Relaxed surfaces of Ni4N (Pm-3m)

Miller indices refer to the conventional cell with roughly a = 3.7 Å. A slab's termination, or an adsorbate's site, needn't be the most stable one. Unless it was free, the lattice is the bulk crystal's, which may come from another functional.

A (100) slab (2 N and 8 Ni atoms, net moment 3.7 μB), relaxed in RPBE with the first 5 atoms held:
10
Lattice="3.7615 0 0 0 3.7615 0 0 0 19.622" pbc="T T F"
N 1.881 1.881 5.668
Ni 1.881 0 5.85
Ni 0 1.881 5.85
Ni 0 0 7.621
Ni 1.881 1.881 7.621
Ni 1.881 0 9.479
Ni 0 1.881 9.479
N 1.881 1.881 9.541
Ni 0 0 11.261
Ni 1.881 1.881 11.362

A (100) slab with H added as an adsorbate (1 H, 4 N and 16 Ni atoms, net moment 6.5 μB), relaxed in RPBE with the first 10 atoms held:
21
Lattice="3.7615 3.7615 0 -3.7615 3.7615 0 0 0 19.622" pbc="T T F"
N -1.881 1.881 5.668
N 1.881 1.881 5.668
Ni 0 1.881 5.85
Ni -1.881 3.762 5.85
Ni 1.881 3.762 5.85
Ni 0 5.642 5.85
Ni 0 0 7.621
Ni -1.881 1.881 7.621
Ni 1.881 1.881 7.621
Ni 0 3.762 7.621
Ni 0 1.881 9.35
Ni -1.881 3.762 9.463
Ni 1.881 3.762 9.463
N -1.869 5.642 9.529
N 1.869 5.642 9.529
Ni 0 5.642 9.715
Ni 0 0.118 11.309
Ni 0 3.643 11.309
Ni -1.791 1.881 11.362
Ni 1.791 1.881 11.362
H 0 1.881 11.906

A (100) slab with H added as an adsorbate (1 H, 4 N and 16 Ni atoms, net moment 6.7 μB), relaxed in RPBE with the first 10 atoms held:
21
Lattice="3.7615 3.7615 0 -3.7615 3.7615 0 0 0 19.622" pbc="T T F"
N -1.881 1.881 5.668
N 1.881 1.881 5.668
Ni 0 1.881 5.85
Ni -1.881 3.762 5.85
Ni 1.881 3.762 5.85
Ni 0 5.642 5.85
Ni 0 0 7.621
Ni -1.881 1.881 7.621
Ni 1.881 1.881 7.621
Ni 0 3.762 7.621
Ni -1.874 3.749 9.424
Ni 0.013 5.635 9.424
N -1.87 1.87 9.519
N -1.872 5.634 9.537
Ni 0.007 1.841 9.552
Ni 1.921 3.755 9.552
Ni -0.009 3.77 11.249
Ni -3.67 3.67 11.338
Ni -1.852 1.852 11.369
Ni -1.839 5.6 11.353
H -2.776 2.776 12.356

A (100) slab (4 N and 16 Ni atoms, net moment 3.6 μB), relaxed in r2SCAN with the first 10 atoms held:
20
Lattice="3.694 0 0 0 3.694 0 0 0 26.9676" pbc="T T F"
N 1.847 1.847 5.666
Ni 1.847 0 5.884
Ni 0 1.847 5.884
Ni 0 0 7.635
Ni 1.847 1.847 7.591
Ni 1.847 0 9.439
Ni 0 1.847 9.439
N 1.847 1.847 9.46
Ni 0 0 11.309
Ni 1.847 1.847 11.309
Ni 1.847 0 13.167
Ni 0 1.847 13.167
N 1.847 1.847 13.153
Ni 0 0 14.991
Ni 1.847 1.847 15.008
Ni 1.847 0 16.842
Ni 0 1.847 16.842
N 1.847 1.847 16.874
Ni 0 0 18.623
Ni 1.847 1.847 18.698

A (100) slab with H added as an adsorbate (1 H, 16 N and 64 Ni atoms, net moment 22.9 μB), relaxed in r2SCAN with the first 40 atoms held:
81
Lattice="7.3881 0 0 0 7.3881 0 0 0 26.9676" pbc="T T F"
N 1.847 1.847 5.666
N 5.541 1.847 5.666
N 1.847 5.541 5.666
N 5.541 5.541 5.666
Ni 1.847 0 5.884
Ni 5.541 0 5.884
Ni 0 1.847 5.884
Ni 3.694 1.847 5.884
Ni 1.847 3.694 5.884
Ni 5.541 3.694 5.884
Ni 0 5.541 5.884
Ni 3.694 5.541 5.884
Ni 0 0 7.635
Ni 3.694 0 7.635
Ni 1.847 1.847 7.591
Ni 5.541 1.847 7.591
Ni 0 3.694 7.635
Ni 3.694 3.694 7.635
Ni 1.847 5.541 7.591
Ni 5.541 5.541 7.591
Ni 1.847 0 9.439
Ni 5.541 0 9.439
Ni 0 1.847 9.439
Ni 3.694 1.847 9.439
Ni 1.847 3.694 9.439
Ni 5.541 3.694 9.439
Ni 0 5.541 9.439
Ni 3.694 5.541 9.439
N 1.847 1.847 9.46
N 5.541 1.847 9.46
N 1.847 5.541 9.46
N 5.541 5.541 9.46
Ni 0 0 11.309
Ni 3.694 0 11.309
Ni 1.847 1.847 11.309
Ni 5.541 1.847 11.309
Ni 0 3.694 11.309
Ni 3.694 3.694 11.309
Ni 1.847 5.541 11.309
Ni 5.541 5.541 11.309
Ni 3.694 1.847 13.117
Ni 3.694 5.541 13.11
Ni 1.83 0.003 13.164
Ni 5.558 0.003 13.164
Ni 0 1.847 13.231
N 1.846 1.847 13.179
N 5.542 1.847 13.179
Ni 1.83 3.691 13.164
Ni 5.558 3.691 13.164
Ni 0 5.541 13.16
N 1.848 5.541 13.154
N 5.54 5.541 13.154
Ni 3.694 0 14.999
Ni 1.997 1.847 15.037
Ni 5.391 1.847 15.037
Ni 0 3.734 14.961
Ni 3.694 3.694 14.999
Ni 1.882 5.541 15.004
Ni 5.506 5.541 15.004
Ni 0 7.348 14.961
Ni 0 1.847 16.459
Ni 0 5.541 16.839
Ni 3.694 5.541 16.754
Ni 1.843 0.006 16.864
Ni 5.545 0.006 16.864
N 1.837 1.847 16.939
N 5.551 1.847 16.939
Ni 1.843 3.688 16.864
Ni 5.545 3.688 16.864
N 1.846 5.541 16.872
N 5.542 5.541 16.872
Ni 3.694 1.847 17.153
Ni 3.694 3.803 18.616
Ni 3.694 7.279 18.616
Ni 1.19 1.847 18.652
Ni 6.198 1.847 18.652
Ni 0 3.991 18.716
Ni 1.975 5.541 18.691
Ni 5.413 5.541 18.691
Ni 0 7.091 18.716
H 0 1.847 19.822

A (100) slab with H added as an adsorbate (1 H, 16 N and 64 Ni atoms, net moment 23.3 μB), relaxed in r2SCAN with the first 40 atoms held:
81
Lattice="7.3881 0 0 0 7.3881 0 0 0 26.9676" pbc="T T F"
N 1.847 1.847 5.666
N 5.541 1.847 5.666
N 1.847 5.541 5.666
N 5.541 5.541 5.666
Ni 1.847 0 5.884
Ni 5.541 0 5.884
Ni 0 1.847 5.884
Ni 3.694 1.847 5.884
Ni 1.847 3.694 5.884
Ni 5.541 3.694 5.884
Ni 0 5.541 5.884
Ni 3.694 5.541 5.884
Ni 0 0 7.635
Ni 3.694 0 7.635
Ni 1.847 1.847 7.591
Ni 5.541 1.847 7.591
Ni 0 3.694 7.635
Ni 3.694 3.694 7.635
Ni 1.847 5.541 7.591
Ni 5.541 5.541 7.591
Ni 1.847 0 9.439
Ni 5.541 0 9.439
Ni 0 1.847 9.439
Ni 3.694 1.847 9.439
Ni 1.847 3.694 9.439
Ni 5.541 3.694 9.439
Ni 0 5.541 9.439
Ni 3.694 5.541 9.439
N 1.847 1.847 9.46
N 5.541 1.847 9.46
N 1.847 5.541 9.46
N 5.541 5.541 9.46
Ni 0 0 11.309
Ni 3.694 0 11.309
Ni 1.847 1.847 11.309
Ni 5.541 1.847 11.309
Ni 0 3.694 11.309
Ni 3.694 3.694 11.309
Ni 1.847 5.541 11.309
Ni 5.541 5.541 11.309
Ni 3.693 1.848 13.147
Ni 5.54 3.695 13.147
Ni 0.001 1.848 13.17
N 1.846 1.846 13.17
N 5.542 1.846 13.158
Ni 1.849 3.695 13.15
Ni 0.001 5.536 13.164
N 1.847 5.541 13.176
Ni 3.694 5.539 13.15
N 5.542 5.542 13.17
Ni 1.852 7.387 13.164
Ni 5.54 7.387 13.17
Ni 3.681 0.002 14.995
Ni 1.863 1.851 15.018
Ni 5.522 1.866 15.002
Ni 3.696 3.692 14.989
Ni 7.386 3.707 14.995
Ni 1.849 5.539 15.031
Ni 5.537 5.525 15.018
Ni 0.014 7.374 14.991
Ni 5.571 0.009 16.794
Ni 3.685 1.815 16.832
Ni 7.379 1.817 16.794
Ni 1.828 3.694 16.78
Ni 5.573 3.703 16.832
Ni 3.694 5.56 16.78
N 1.835 1.841 16.9
N 5.529 1.859 16.87
N 1.846 5.542 16.914
N 5.547 5.553 16.9
Ni 0.004 5.611 16.968
Ni 1.777 7.384 16.968
Ni 3.686 0.006 18.603
Ni 3.74 3.648 18.583
Ni 7.382 3.702 18.603
Ni 7.31 0.078 18.743
Ni 5.546 1.842 18.688
Ni 1.843 1.967 18.69
Ni 2.005 5.383 18.7
Ni 5.421 5.545 18.69
H 6.412 0.976 19.769

A (100) slab with H added as an adsorbate (1 H, 16 N and 64 Ni atoms, net moment 23 μB), relaxed in r2SCAN with the first 40 atoms held:
81
Lattice="7.3881 0 0 0 7.3881 0 0 0 26.9676" pbc="T T F"
Ni 0 0 5.848
Ni 3.694 0 5.848
Ni 1.847 1.847 5.772
Ni 5.541 1.847 5.772
Ni 0 3.694 5.848
Ni 3.694 3.694 5.848
Ni 1.847 5.541 5.772
Ni 5.541 5.541 5.772
Ni 1.847 0 7.627
Ni 5.541 0 7.627
Ni 0 1.847 7.627
N 1.847 1.847 7.569
Ni 3.694 1.847 7.627
N 5.541 1.847 7.569
Ni 1.847 3.694 7.627
Ni 5.541 3.694 7.627
Ni 0 5.541 7.627
N 1.847 5.541 7.569
Ni 3.694 5.541 7.627
N 5.541 5.541 7.569
Ni 0 0 9.449
Ni 3.694 0 9.449
Ni 1.847 1.847 9.449
Ni 5.541 1.847 9.449
Ni 0 3.694 9.449
Ni 3.694 3.694 9.449
Ni 1.847 5.541 9.449
Ni 5.541 5.541 9.449
Ni 1.847 0 11.288
Ni 5.541 0 11.288
Ni 0 1.847 11.288
N 1.847 1.847 11.309
Ni 3.694 1.847 11.288
N 5.541 1.847 11.309
Ni 1.847 3.694 11.288
Ni 5.541 3.694 11.288
Ni 0 5.541 11.288
N 1.847 5.541 11.309
Ni 3.694 5.541 11.288
N 5.541 5.541 11.309
Ni 0 0 13.146
Ni 3.694 0 13.152
Ni 1.863 1.863 13.156
Ni 5.525 1.863 13.156
Ni 0 3.694 13.152
Ni 3.694 3.694 13.179
Ni 1.863 5.525 13.156
Ni 5.525 5.525 13.156
Ni 1.835 0 15.01
Ni 5.554 0 15.01
Ni 0 1.835 15.01
N 1.846 1.846 15.004
Ni 3.694 1.805 15.037
N 5.542 1.846 15.004
Ni 1.805 3.694 15.037
Ni 5.584 3.694 15.037
N 1.846 5.542 15.004
N 5.542 5.542 15.004
Ni 0 5.554 15.01
Ni 3.694 5.584 15.037
Ni 0 0 16.794
Ni 3.694 0 16.834
Ni 0 3.694 16.834
Ni 1.878 1.878 16.875
Ni 5.51 1.878 16.875
Ni 3.694 3.694 16.851
Ni 1.878 5.51 16.875
Ni 5.51 5.51 16.875
H 0 0 18.627
Ni 1.821 0 18.61
Ni 5.567 0 18.61
Ni 0 1.821 18.61
Ni 3.694 1.772 18.573
Ni 1.772 3.694 18.573
Ni 5.616 3.694 18.573
Ni 0 5.567 18.61
Ni 3.694 5.616 18.573
N 1.862 1.862 18.794
N 5.526 1.862 18.794
N 1.862 5.526 18.794
N 5.526 5.526 18.794

A (100) slab with H added as an adsorbate (1 H, 16 N and 64 Ni atoms, net moment 22.7 μB), relaxed in r2SCAN with the first 40 atoms held:
81
Lattice="7.3881 0 0 0 7.3881 0 0 0 26.9676" pbc="T T F"
Ni 0 0 5.848
Ni 3.694 0 5.848
Ni 1.847 1.847 5.772
Ni 5.541 1.847 5.772
Ni 0 3.694 5.848
Ni 3.694 3.694 5.848
Ni 1.847 5.541 5.772
Ni 5.541 5.541 5.772
Ni 1.847 0 7.627
Ni 5.541 0 7.627
Ni 0 1.847 7.627
N 1.847 1.847 7.569
Ni 3.694 1.847 7.627
N 5.541 1.847 7.569
Ni 1.847 3.694 7.627
Ni 5.541 3.694 7.627
Ni 0 5.541 7.627
N 1.847 5.541 7.569
Ni 3.694 5.541 7.627
N 5.541 5.541 7.569
Ni 0 0 9.449
Ni 3.694 0 9.449
Ni 1.847 1.847 9.449
Ni 5.541 1.847 9.449
Ni 0 3.694 9.449
Ni 3.694 3.694 9.449
Ni 1.847 5.541 9.449
Ni 5.541 5.541 9.449
Ni 1.847 0 11.288
Ni 5.541 0 11.288
Ni 0 1.847 11.288
N 1.847 1.847 11.309
Ni 3.694 1.847 11.288
N 5.541 1.847 11.309
Ni 1.847 3.694 11.288
Ni 5.541 3.694 11.288
Ni 0 5.541 11.288
N 1.847 5.541 11.309
Ni 3.694 5.541 11.288
N 5.541 5.541 11.309
Ni 1.847 1.847 13.153
Ni 5.541 1.847 13.155
Ni 3.699 3.699 13.152
Ni 7.383 3.699 13.152
Ni 1.847 5.541 13.155
Ni 5.541 5.541 13.161
Ni 3.699 7.383 13.152
Ni 7.383 7.383 13.152
Ni 1.847 0.002 14.986
Ni 5.541 0 15.03
Ni 0.002 1.847 14.986
N 1.847 1.847 15.021
Ni 3.692 1.847 14.986
N 5.541 1.847 15.009
Ni 1.847 3.692 14.986
Ni 5.541 3.694 15.03
Ni 0 5.541 15.03
N 1.847 5.541 15.009
Ni 3.694 5.541 15.03
N 5.541 5.541 15.01
Ni 0.025 0.025 16.831
Ni 3.669 0.025 16.831
Ni 0.025 3.669 16.831
Ni 3.669 3.669 16.831
Ni 1.847 1.847 16.857
Ni 5.541 1.847 16.872
Ni 1.847 5.541 16.872
Ni 5.541 5.541 16.88
Ni 1.847 0.023 18.616
Ni 5.541 0.002 18.574
Ni 0.023 1.847 18.616
Ni 3.671 1.847 18.616
Ni 1.847 3.671 18.616
Ni 5.541 3.692 18.574
Ni 0.002 5.541 18.574
Ni 3.692 5.541 18.574
N 5.541 1.847 18.773
N 1.847 5.541 18.773
N 5.541 5.541 18.812
N 1.847 1.847 19.271
H 1.847 1.847 20.294

A (100) slab with H added as an adsorbate (1 H, 16 N and 64 Ni atoms, net moment 24.1 μB), relaxed in r2SCAN with the first 40 atoms held:
81
Lattice="7.3881 0 0 0 7.3881 0 0 0 26.9676" pbc="T T F"
N 1.847 1.847 5.666
N 5.541 1.847 5.666
N 1.847 5.541 5.666
N 5.541 5.541 5.666
Ni 1.847 0 5.884
Ni 5.541 0 5.884
Ni 0 1.847 5.884
Ni 3.694 1.847 5.884
Ni 1.847 3.694 5.884
Ni 5.541 3.694 5.884
Ni 0 5.541 5.884
Ni 3.694 5.541 5.884
Ni 0 0 7.635
Ni 3.694 0 7.635
Ni 1.847 1.847 7.591
Ni 5.541 1.847 7.591
Ni 0 3.694 7.635
Ni 3.694 3.694 7.635
Ni 1.847 5.541 7.591
Ni 5.541 5.541 7.591
Ni 1.847 0 9.439
Ni 5.541 0 9.439
Ni 0 1.847 9.439
Ni 3.694 1.847 9.439
Ni 1.847 3.694 9.439
Ni 5.541 3.694 9.439
Ni 0 5.541 9.439
Ni 3.694 5.541 9.439
N 1.847 1.847 9.46
N 5.541 1.847 9.46
N 1.847 5.541 9.46
N 5.541 5.541 9.46
Ni 0 0 11.309
Ni 3.694 0 11.309
Ni 1.847 1.847 11.309
Ni 5.541 1.847 11.309
Ni 0 3.694 11.309
Ni 3.694 3.694 11.309
Ni 1.847 5.541 11.309
Ni 5.541 5.541 11.309
Ni 1.844 0 13.15
Ni 5.544 0 13.15
Ni 0 1.844 13.15
N 1.847 1.847 13.167
Ni 3.694 1.842 13.169
N 5.541 1.847 13.167
Ni 1.842 3.694 13.169
Ni 5.546 3.694 13.169
Ni 0 5.544 13.15
N 1.847 5.541 13.167
Ni 3.694 5.546 13.169
N 5.541 5.541 13.167
Ni 0 0 14.962
Ni 3.694 0 14.984
Ni 1.866 1.866 15.016
Ni 5.522 1.866 15.016
Ni 0 3.694 14.984
Ni 3.694 3.694 15.01
Ni 1.866 5.522 15.016
Ni 5.522 5.522 15.016
Ni 1.866 0 16.748
Ni 5.523 0 16.748
Ni 0 1.866 16.748
Ni 0 5.523 16.748
N 1.844 1.844 16.903
N 5.544 1.844 16.903
Ni 3.694 1.884 16.911
Ni 1.884 3.694 16.911
Ni 5.504 3.694 16.911
N 1.844 5.544 16.903
Ni 3.694 5.504 16.911
N 5.544 5.544 16.903
Ni 0 0 18.618
Ni 3.694 0 18.585
Ni 0 3.694 18.585
Ni 3.694 3.694 18.645
Ni 1.708 1.708 18.69
Ni 5.68 1.708 18.69
Ni 1.708 5.68 18.69
Ni 5.68 5.68 18.69
H 0 0 20.083

A (100) slab with S added as an adsorbate (16 N, 64 Ni and 1 S atoms, net moment 26.8 μB), relaxed in r2SCAN with the first 40 atoms held:
81
Lattice="7.3881 0 0 0 7.3881 0 0 0 26.9676" pbc="T T F"
N 1.847 1.847 5.666
N 5.541 1.847 5.666
N 1.847 5.541 5.666
N 5.541 5.541 5.666
Ni 1.847 0 5.884
Ni 5.541 0 5.884
Ni 0 1.847 5.884
Ni 3.694 1.847 5.884
Ni 1.847 3.694 5.884
Ni 5.541 3.694 5.884
Ni 0 5.541 5.884
Ni 3.694 5.541 5.884
Ni 0 0 7.635
Ni 3.694 0 7.635
Ni 1.847 1.847 7.591
Ni 5.541 1.847 7.591
Ni 0 3.694 7.635
Ni 3.694 3.694 7.635
Ni 1.847 5.541 7.591
Ni 5.541 5.541 7.591
Ni 1.847 0 9.439
Ni 5.541 0 9.439
Ni 0 1.847 9.439
Ni 3.694 1.847 9.439
Ni 1.847 3.694 9.439
Ni 5.541 3.694 9.439
Ni 0 5.541 9.439
Ni 3.694 5.541 9.439
N 1.847 1.847 9.46
N 5.541 1.847 9.46
N 1.847 5.541 9.46
N 5.541 5.541 9.46
Ni 0 0 11.309
Ni 3.694 0 11.309
Ni 1.847 1.847 11.309
Ni 5.541 1.847 11.309
Ni 0 3.694 11.309
Ni 3.694 3.694 11.309
Ni 1.847 5.541 11.309
Ni 5.541 5.541 11.309
Ni 0 1.847 13.133
Ni 3.694 1.847 13.101
Ni 3.694 5.541 13.09
Ni 1.844 0.001 13.216
Ni 5.544 0.001 13.216
N 1.847 1.847 13.161
N 5.542 1.847 13.161
Ni 1.844 3.693 13.216
Ni 5.544 3.693 13.216
Ni 0 5.541 13.153
N 1.846 5.541 13.16
N 5.542 5.541 13.16
Ni 3.694 0.022 15.011
Ni 1.862 1.847 15.018
Ni 5.526 1.847 15.018
Ni 0 3.711 14.998
Ni 3.694 3.672 15.011
Ni 1.868 5.541 15.009
Ni 5.52 5.541 15.009
Ni 0 7.371 14.998
Ni 1.787 0.002 16.798
Ni 5.601 0.002 16.798
Ni 0 1.847 16.766
Ni 1.787 3.692 16.798
Ni 5.601 3.692 16.798
Ni 3.694 5.541 16.773
N 1.859 1.847 16.885
N 5.529 1.847 16.885
N 1.844 5.541 16.882
N 5.544 5.541 16.882
Ni 3.694 1.847 16.977
Ni 0 5.541 16.965
Ni 3.694 3.772 18.596
Ni 3.694 7.31 18.596
Ni 1.929 1.847 18.719
Ni 5.459 1.847 18.719
Ni 0 3.703 18.658
Ni 1.948 5.541 18.679
Ni 5.44 5.541 18.679
Ni 0 7.379 18.658
S 0 1.847 19.787

A (100) slab with C added as an adsorbate (1 C, 16 N and 64 Ni atoms, net moment 25 μB), relaxed in r2SCAN with the first 40 atoms held:
81
Lattice="7.3881 0 0 0 7.3881 0 0 0 26.9676" pbc="T T F"
N 1.847 1.847 5.666
N 5.541 1.847 5.666
N 1.847 5.541 5.666
N 5.541 5.541 5.666
Ni 1.847 0 5.884
Ni 5.541 0 5.884
Ni 0 1.847 5.884
Ni 3.694 1.847 5.884
Ni 1.847 3.694 5.884
Ni 5.541 3.694 5.884
Ni 0 5.541 5.884
Ni 3.694 5.541 5.884
Ni 0 0 7.635
Ni 3.694 0 7.635
Ni 1.847 1.847 7.591
Ni 5.541 1.847 7.591
Ni 0 3.694 7.635
Ni 3.694 3.694 7.635
Ni 1.847 5.541 7.591
Ni 5.541 5.541 7.591
Ni 1.847 0 9.439
Ni 5.541 0 9.439
Ni 0 1.847 9.439
Ni 3.694 1.847 9.439
Ni 1.847 3.694 9.439
Ni 5.541 3.694 9.439
Ni 0 5.541 9.439
Ni 3.694 5.541 9.439
N 1.847 1.847 9.46
N 5.541 1.847 9.46
N 1.847 5.541 9.46
N 5.541 5.541 9.46
Ni 0 0 11.309
Ni 3.694 0 11.309
Ni 1.847 1.847 11.309
Ni 5.541 1.847 11.309
Ni 0 3.694 11.309
Ni 3.694 3.694 11.309
Ni 1.847 5.541 11.309
Ni 5.541 5.541 11.309
Ni 1.847 0 13.143
Ni 1.847 3.694 13.134
Ni 5.541 0 13.182
N 1.847 1.846 13.157
N 5.541 1.847 13.168
Ni 3.695 1.851 13.172
Ni 7.387 1.851 13.172
Ni 5.541 3.694 13.162
N 1.847 5.542 13.157
Ni 3.695 5.537 13.172
N 5.541 5.541 13.168
Ni 7.387 5.537 13.172
Ni 0.009 0 15.004
Ni 3.685 0 15.004
Ni 5.541 1.84 15.021
Ni 1.847 1.866 15.006
Ni 0.011 3.694 15.007
Ni 3.683 3.694 15.007
Ni 1.847 5.522 15.006
Ni 5.541 5.548 15.021
Ni 1.847 0 16.847
Ni 0.001 1.821 16.838
Ni 3.693 1.821 16.838
Ni 5.541 3.694 16.789
Ni 0.001 5.567 16.838
Ni 3.693 5.567 16.838
Ni 5.541 0 16.92
N 5.541 1.845 16.901
N 1.847 1.87 16.855
Ni 1.847 3.694 16.946
N 1.847 5.518 16.855
N 5.541 5.543 16.901
Ni 3.759 3.694 18.617
Ni 7.323 3.694 18.617
Ni 0.054 0 18.71
Ni 3.64 0 18.71
Ni 1.847 1.851 18.705
Ni 5.541 1.896 18.693
Ni 1.847 5.537 18.705
Ni 5.541 5.492 18.693
C 1.847 0 18.997

A (100) slab with O added as an adsorbate (16 N, 64 Ni and 1 O atoms, net moment 21.5 μB), relaxed in r2SCAN with the first 40 atoms held:
81
Lattice="7.3881 0 0 0 7.3881 0 0 0 26.9676" pbc="T T F"
N 1.847 1.847 5.666
N 5.541 1.847 5.666
N 1.847 5.541 5.666
N 5.541 5.541 5.666
Ni 1.847 0 5.884
Ni 5.541 0 5.884
Ni 0 1.847 5.884
Ni 3.694 1.847 5.884
Ni 1.847 3.694 5.884
Ni 5.541 3.694 5.884
Ni 0 5.541 5.884
Ni 3.694 5.541 5.884
Ni 0 0 7.635
Ni 3.694 0 7.635
Ni 1.847 1.847 7.591
Ni 5.541 1.847 7.591
Ni 0 3.694 7.635
Ni 3.694 3.694 7.635
Ni 1.847 5.541 7.591
Ni 5.541 5.541 7.591
Ni 1.847 0 9.439
Ni 5.541 0 9.439
Ni 0 1.847 9.439
Ni 3.694 1.847 9.439
Ni 1.847 3.694 9.439
Ni 5.541 3.694 9.439
Ni 0 5.541 9.439
Ni 3.694 5.541 9.439
N 1.847 1.847 9.46
N 5.541 1.847 9.46
N 1.847 5.541 9.46
N 5.541 5.541 9.46
Ni 0 0 11.309
Ni 3.694 0 11.309
Ni 1.847 1.847 11.309
Ni 5.541 1.847 11.309
Ni 0 3.694 11.309
Ni 3.694 3.694 11.309
Ni 1.847 5.541 11.309
Ni 5.541 5.541 11.309
Ni 3.694 1.847 13.138
Ni 3.694 5.541 13.136
Ni 1.809 0 13.165
Ni 5.579 0 13.165
Ni 0 1.847 13.218
N 1.845 1.847 13.159
N 5.543 1.847 13.159
Ni 1.809 3.694 13.165
Ni 5.579 3.694 13.165
Ni 0 5.541 13.163
N 1.849 5.541 13.171
N 5.539 5.541 13.171
Ni 1.984 1.847 15.014
Ni 5.404 1.847 15.014
Ni 3.694 3.696 15.011
Ni 0 3.768 14.999
Ni 1.896 5.541 15.028
Ni 5.492 5.541 15.028
Ni 0 7.314 14.999
Ni 3.694 7.387 15.011
Ni 0 1.847 16.538
Ni 3.694 5.541 16.793
Ni 1.795 0.001 16.861
Ni 5.593 0.001 16.861
N 1.834 1.847 16.878
N 5.554 1.847 16.878
Ni 1.795 3.693 16.861
Ni 5.593 3.693 16.861
N 1.84 5.541 16.903
N 5.548 5.541 16.903
Ni 3.694 1.847 16.994
Ni 0 5.541 17.037
Ni 3.694 3.726 18.616
Ni 3.694 7.357 18.616
Ni 1.839 1.847 18.744
Ni 5.549 1.847 18.744
Ni 0 3.698 18.745
Ni 1.95 5.541 18.714
Ni 5.438 5.541 18.714
Ni 0 7.384 18.745
O 0 1.847 19.405

A (100) slab with O added as an adsorbate (16 N, 64 Ni and 1 O atoms, net moment 21.7 μB), relaxed in r2SCAN with the first 40 atoms held:
81
Lattice="7.3881 0 0 0 7.3881 0 0 0 26.9676" pbc="T T F"
N 1.847 1.847 5.666
N 5.541 1.847 5.666
N 1.847 5.541 5.666
N 5.541 5.541 5.666
Ni 1.847 0 5.884
Ni 5.541 0 5.884
Ni 0 1.847 5.884
Ni 3.694 1.847 5.884
Ni 1.847 3.694 5.884
Ni 5.541 3.694 5.884
Ni 0 5.541 5.884
Ni 3.694 5.541 5.884
Ni 0 0 7.635
Ni 3.694 0 7.635
Ni 1.847 1.847 7.591
Ni 5.541 1.847 7.591
Ni 0 3.694 7.635
Ni 3.694 3.694 7.635
Ni 1.847 5.541 7.591
Ni 5.541 5.541 7.591
Ni 1.847 0 9.439
Ni 5.541 0 9.439
Ni 0 1.847 9.439
Ni 3.694 1.847 9.439
Ni 1.847 3.694 9.439
Ni 5.541 3.694 9.439
Ni 0 5.541 9.439
Ni 3.694 5.541 9.439
N 1.847 1.847 9.46
N 5.541 1.847 9.46
N 1.847 5.541 9.46
N 5.541 5.541 9.46
Ni 0 0 11.309
Ni 3.694 0 11.309
Ni 1.847 1.847 11.309
Ni 5.541 1.847 11.309
Ni 0 3.694 11.309
Ni 3.694 3.694 11.309
Ni 1.847 5.541 11.309
Ni 5.541 5.541 11.309
Ni 3.696 1.858 13.138
Ni 7.386 1.858 13.138
Ni 3.695 5.527 13.14
Ni 7.387 5.527 13.14
Ni 5.541 0 13.152
N 1.847 1.841 13.156
N 5.541 1.843 13.18
Ni 1.847 3.692 13.177
Ni 5.541 3.693 13.178
N 1.847 5.545 13.156
N 5.541 5.543 13.174
Ni 1.847 7.387 13.233
Ni 3.725 0.002 14.977
Ni 7.357 0.002 14.977
Ni 5.541 1.809 15.035
Ni 1.847 1.903 15.008
Ni 3.708 3.694 14.984
Ni 7.375 3.694 14.984
Ni 1.847 5.474 15.002
Ni 5.541 5.58 15.03
Ni 1.847 0.001 16.661
Ni 5.541 3.702 16.684
Ni 1.847 3.694 16.753
Ni 0.003 1.762 16.868
N 1.847 1.844 16.885
Ni 3.691 1.762 16.868
N 5.541 1.84 16.908
N 1.847 5.554 16.877
Ni 3.695 5.648 16.866
N 5.541 5.567 16.892
Ni 7.387 5.648 16.866
Ni 5.541 0.006 17.188
Ni 3.746 3.713 18.552
Ni 7.336 3.713 18.552
Ni 5.541 2.089 18.693
Ni 1.847 5.266 18.683
Ni 5.541 5.348 18.687
Ni 0.211 7.379 18.724
Ni 3.483 7.379 18.724
Ni 1.847 2.185 18.767
O 1.847 0.451 19.477

A (100) slab with O added as an adsorbate (16 N, 64 Ni and 1 O atoms, net moment 23.3 μB), relaxed in r2SCAN with the first 40 atoms held:
81
Lattice="7.3881 0 0 0 7.3881 0 0 0 26.9676" pbc="T T F"
N 1.847 1.847 5.666
N 5.541 1.847 5.666
N 1.847 5.541 5.666
N 5.541 5.541 5.666
Ni 1.847 0 5.884
Ni 5.541 0 5.884
Ni 0 1.847 5.884
Ni 3.694 1.847 5.884
Ni 1.847 3.694 5.884
Ni 5.541 3.694 5.884
Ni 0 5.541 5.884
Ni 3.694 5.541 5.884
Ni 0 0 7.635
Ni 3.694 0 7.635
Ni 1.847 1.847 7.591
Ni 5.541 1.847 7.591
Ni 0 3.694 7.635
Ni 3.694 3.694 7.635
Ni 1.847 5.541 7.591
Ni 5.541 5.541 7.591
Ni 1.847 0 9.439
Ni 5.541 0 9.439
Ni 0 1.847 9.439
Ni 3.694 1.847 9.439
Ni 1.847 3.694 9.439
Ni 5.541 3.694 9.439
Ni 0 5.541 9.439
Ni 3.694 5.541 9.439
N 1.847 1.847 9.46
N 5.541 1.847 9.46
N 1.847 5.541 9.46
N 5.541 5.541 9.46
Ni 0 0 11.309
Ni 3.694 0 11.309
Ni 1.847 1.847 11.309
Ni 5.541 1.847 11.309
Ni 0 3.694 11.309
Ni 3.694 3.694 11.309
Ni 1.847 5.541 11.309
Ni 5.541 5.541 11.309
Ni 3.7 1.823 13.144
Ni 1.83 3.694 13.129
Ni 5.553 3.694 13.145
Ni 3.7 5.565 13.144
Ni 1.839 0 13.153
Ni 5.56 0 13.178
Ni 0.002 1.835 13.203
N 1.851 1.847 13.155
N 5.543 1.847 13.174
N 1.851 5.541 13.155
N 5.543 5.541 13.174
Ni 0.002 5.553 13.203
Ni 0.037 0 14.988
Ni 3.647 0 14.971
Ni 1.9 1.902 15.002
Ni 5.509 1.938 15.035
Ni 3.713 3.694 15.003
Ni 7.375 3.694 15.012
Ni 1.9 5.486 15.002
Ni 5.509 5.45 15.035
Ni 5.5 0 16.571
Ni 7.381 1.84 16.802
Ni 1.85 3.694 16.768
Ni 7.381 5.548 16.802
Ni 1.801 0 16.863
N 1.843 1.846 16.862
Ni 3.697 1.836 16.877
N 5.541 1.861 16.915
N 1.843 5.542 16.862
N 5.541 5.528 16.915
Ni 3.697 5.552 16.877
Ni 5.523 3.694 17.24
Ni 0.098 3.694 18.65
Ni 3.42 0 18.681
Ni 5.611 1.385 18.677
Ni 1.878 2.004 18.686
Ni 3.602 3.694 18.682
Ni 1.878 5.384 18.686
Ni 5.611 6.003 18.677
Ni 0.51 0 18.946
O 6.24 0 19.69
